Relaxed surfaces of Pd2MgGa (Fm-3m)

Miller indices refer to the conventional cell with roughly a = 6.1 Å. A slab's termination, or an adsorbate's site, needn't be the most stable one. Unless it was free, the lattice is the bulk crystal's, which may come from another functional.

A (211) slab (7 Ga, 7 Mg and 14 Pd atoms), relaxed in RPBE:
28
Lattice="4.4739 0 0 0 10.9587 0 0 0 22.069" pbc="T T F"
Mg 0 1.859 7.146
Ga 0 7.297 7.328
Pd 0 10.069 7.339
Pd 0 4.671 7.39
Mg 2.237 9.136 8.303
Ga 2.237 3.692 8.357
Pd 2.237 0.982 8.454
Pd 2.237 6.376 8.452
Ga 0 0.034 9.728
Pd 0 2.754 9.75
Mg 0 5.474 9.832
Pd 0 8.224 9.765
Mg 2.237 1.826 11.034
Ga 2.237 7.306 11.034
Pd 2.237 10.056 10.955
Pd 2.237 4.556 11.114
Mg 0 9.138 12.237
Pd 0 0.898 12.319
Ga 0 3.619 12.341
Pd 0 6.387 12.304
Pd 2.237 2.671 13.615
Pd 2.237 8.235 13.617
Ga 2.237 10.92 13.712
Mg 2.237 5.475 13.766
Pd 0 4.543 14.73
Ga 0 7.315 14.741
Pd 0 9.941 14.679
Mg 0 1.794 14.923

A (211) slab with CH3 added as an adsorbate (1 C, 14 Ga, 3 H, 14 Mg and 28 Pd atoms), relaxed in RPBE with the first 32 atoms held:
60
Lattice="8.9478 0 0 0 10.9587 0 0 0 22.069" pbc="T T F"
Mg 0 1.859 5.896
Mg 4.474 1.859 5.896
Pd 0 4.671 6.14
Pd 4.474 4.671 6.14
Ga 0 7.297 6.078
Ga 4.474 7.297 6.078
Pd 0 10.069 6.089
Pd 4.474 10.069 6.089
Ga 2.237 3.692 7.107
Ga 6.711 3.692 7.107
Mg 2.237 9.136 7.053
Mg 6.711 9.136 7.053
Pd 2.237 0.982 7.204
Pd 6.711 0.982 7.204
Pd 2.237 6.376 7.202
Pd 6.711 6.376 7.202
Ga 0 0.034 8.478
Ga 4.474 0.034 8.478
Pd 0 2.754 8.5
Pd 4.474 2.754 8.5
Pd 0 8.224 8.515
Pd 4.474 8.224 8.515
Mg 0 5.474 8.582
Mg 4.474 5.474 8.582
Pd 2.237 10.056 9.705
Pd 6.711 10.056 9.705
Mg 2.237 1.826 9.784
Mg 6.711 1.826 9.784
Ga 2.237 7.306 9.784
Ga 6.711 7.306 9.784
Pd 2.237 4.556 9.864
Pd 6.711 4.556 9.864
Pd 0 0.902 11.032
Mg 0 9.114 10.991
Mg 4.474 9.125 10.991
Pd 4.474 0.89 11.057
Ga 0 3.62 11.055
Ga 4.474 3.614 11.092
Pd 4.475 6.383 11.052
Pd 0.001 6.422 11.218
Pd 2.249 2.648 12.357
Pd 6.7 2.649 12.358
Pd 2.224 8.224 12.37
Pd 6.724 8.223 12.369
Ga 2.249 10.899 12.441
Ga 6.699 10.9 12.442
Mg 2.225 5.465 12.512
Mg 6.725 5.465 12.513
Pd 0.002 4.382 13.426
Pd 4.474 9.935 13.426
Pd 0 9.99 13.384
Pd 4.475 4.544 13.473
Ga 4.473 7.321 13.486
Mg 0 1.733 13.678
Mg 4.474 1.789 13.671
Ga 8.946 7.35 13.727
C 8.938 7.062 15.735
H 0.816 6.402 16.036
H 7.987 6.614 16.052
H 0.111 8.035 16.232

A (211) slab with CH3 added as an adsorbate (1 C, 14 Ga, 3 H, 14 Mg and 28 Pd atoms), relaxed in RPBE with the first 32 atoms held:
60
Lattice="8.9478 0 0 0 10.9587 0 0 0 22.069" pbc="T T F"
Mg 0 1.859 5.896
Mg 4.474 1.859 5.896
Pd 0 4.671 6.14
Pd 4.474 4.671 6.14
Ga 0 7.297 6.078
Ga 4.474 7.297 6.078
Pd 0 10.069 6.089
Pd 4.474 10.069 6.089
Ga 2.237 3.692 7.107
Ga 6.711 3.692 7.107
Mg 2.237 9.136 7.053
Mg 6.711 9.136 7.053
Pd 2.237 0.982 7.204
Pd 6.711 0.982 7.204
Pd 2.237 6.376 7.202
Pd 6.711 6.376 7.202
Ga 0 0.034 8.478
Ga 4.474 0.034 8.478
Pd 0 2.754 8.5
Pd 4.474 2.754 8.5
Pd 0 8.224 8.515
Pd 4.474 8.224 8.515
Mg 0 5.474 8.582
Mg 4.474 5.474 8.582
Pd 2.237 10.056 9.705
Pd 6.711 10.056 9.705
Mg 2.237 1.826 9.784
Mg 6.711 1.826 9.784
Ga 2.237 7.306 9.784
Ga 6.711 7.306 9.784
Pd 2.237 4.556 9.864
Pd 6.711 4.556 9.864
Pd 4.474 0.888 11.039
Pd 4.474 6.419 11.044
Mg 4.474 9.149 10.988
Mg 0 9.159 10.992
Ga 4.474 3.636 11.074
Ga 0 3.651 11.103
Pd 0 6.361 11.108
Pd 0 0.966 11.156
Pd 2.267 2.681 12.307
Pd 6.681 2.681 12.307
Pd 2.241 8.271 12.371
Pd 6.707 8.271 12.371
Mg 2.237 5.506 12.505
Mg 6.711 5.506 12.505
Ga 2.237 10.949 12.472
Ga 6.711 10.949 12.472
Pd 0 10.008 13.431
Pd 4.474 9.961 13.43
Pd 4.474 4.56 13.455
Ga 4.474 7.328 13.498
Ga 0 7.384 13.517
Pd 0 4.646 13.55
Mg 4.474 1.801 13.655
Mg 0 1.981 13.751
C 0 3.656 15.536
H 0 2.576 15.832
H 0.897 4.062 16.023
H 8.051 4.062 16.023
